Relaxed structures from a DFT study of Mo on Ta's site in TaC (Fm-3m)

They can include metastable forms and reference structures, such as a clean host or a free molecule. Learned potentials proposed many of the starting structures, and made any amorphous part.

A periodic cell (C64MoTa63), relaxed in PBEsol:
128
Lattice="0 8.8778 8.8778 8.8778 0 8.8778 8.8778 8.8778 0" pbc="T T T"
C 2.218 2.219 2.218
C 4.434 4.439 2.218
Ta 6.651 4.437 2.22
C 6.659 6.664 2.215
Ta 6.695 8.882 2.187
Ta 11.055 8.882 2.187
C 8.875 8.861 2.256
C 4.435 2.22 4.437
Ta 6.652 2.221 4.435
C 2.217 4.439 4.437
Ta 4.438 4.435 4.435
C 6.657 4.44 4.439
Ta 8.876 4.451 4.439
C 4.437 6.66 4.437
Ta 6.659 6.661 4.44
C 8.876 6.661 4.433
Ta 11.092 6.661 4.44
C 6.655 8.879 4.43
Ta 8.876 8.867 4.448
C 11.096 8.879 4.43
Ta 6.656 11.094 4.441
C 8.876 11.098 4.427
Ta 11.095 11.094 4.44
Ta 4.445 0.006 4.451
Ta 6.662 0 6.663
C 6.659 2.217 6.661
C 4.437 4.439 6.658
Ta 6.661 4.442 6.659
C 8.876 4.436 6.657
Ta 11.09 4.442 6.659
C 2.214 6.662 6.66
Ta 4.439 6.659 6.658
C 6.658 6.659 6.658
Ta 8.876 6.665 6.654
C 11.093 6.659 6.658
Ta 13.312 6.659 6.659
C 4.43 8.88 6.66
Ta 6.644 8.876 6.66
C 8.876 8.887 6.653
Ta 11.108 8.876 6.66
C 13.321 8.88 6.66
Ta 4.439 11.098 6.659
C 6.659 11.095 6.658
Ta 8.876 11.108 6.658
C 11.092 11.095 6.658
Ta 13.312 11.098 6.659
Ta 6.66 13.315 6.659
C 8.876 13.319 6.663
Ta 11.092 13.315 6.658
Ta 6.695 2.192 8.88
Ta 11.056 2.191 8.88
C 8.875 2.273 8.862
C 6.654 4.435 8.877
Ta 8.876 4.438 8.872
C 11.098 4.435 8.877
Ta 4.427 4.457 8.881
Ta 13.325 4.457 8.881
C 4.431 6.662 8.878
Ta 6.644 6.665 8.875
C 8.876 6.65 8.882
Ta 11.107 6.666 8.875
C 13.32 6.662 8.878
C 2.222 8.867 8.867
Ta 4.464 8.864 8.865
C 6.663 8.888 8.884
Ta 8.875 8.871 8.87
C 11.088 8.888 8.884
Ta 13.287 8.864 8.865
C 15.53 8.867 8.868
C 4.421 11.096 8.878
Ta 6.651 11.111 8.874
C 8.876 11.086 8.884
Ta 11.1 11.111 8.874
C 13.331 11.096 8.878
C 6.663 13.321 8.878
Ta 8.875 13.29 8.867
C 11.088 13.321 8.878
Ta 6.66 15.535 8.876
Ta 11.09 15.535 8.877
C 8.876 15.565 8.874
Mo 8.878 0.125 8.964
Ta 8.876 2.189 11.056
Ta 6.656 4.441 11.092
C 8.876 4.433 11.099
Ta 11.095 4.441 11.092
Ta 4.439 6.664 11.095
C 6.658 6.659 11.093
Ta 8.876 6.663 11.107
C 11.093 6.659 11.093
Ta 13.312 6.664 11.095
C 4.422 8.88 11.094
Ta 6.653 8.876 11.109
C 8.876 8.888 11.085
Ta 11.099 8.876 11.108
C 13.33 8.88 11.094
Ta 4.441 11.094 11.095
C 6.661 11.093 11.091
Ta 8.876 11.114 11.109
C 11.09 11.093 11.091
Ta 13.31 11.094 11.095
C 15.534 11.097 11.096
C 8.876 13.324 11.09
Ta 11.101 13.315 11.098
C 13.317 13.317 11.096
Ta 8.876 15.533 11.083
C 11.092 15.542 11.093
Ta 8.876 4.459 13.333
Ta 6.66 6.661 13.313
C 8.876 6.663 13.319
Ta 11.092 6.661 13.313
C 6.662 8.88 13.322
Ta 8.875 8.863 13.286
C 11.089 8.88 13.323
Ta 13.307 8.884 13.328
C 8.876 11.093 13.329
Ta 11.099 11.099 13.312
C 13.316 11.098 13.315
C 11.094 13.317 13.317
Ta 13.314 13.313 13.313
C 15.535 13.316 13.314
C 13.314 15.538 13.315
Ta 11.088 8.878 15.541
Ta 8.876 11.075 15.55
C 11.092 11.095 15.539
C 13.314 13.317 15.536
C 15.537 15.539 15.538
Ta 17.753 15.537 15.537
C 8.876 8.871 15.556
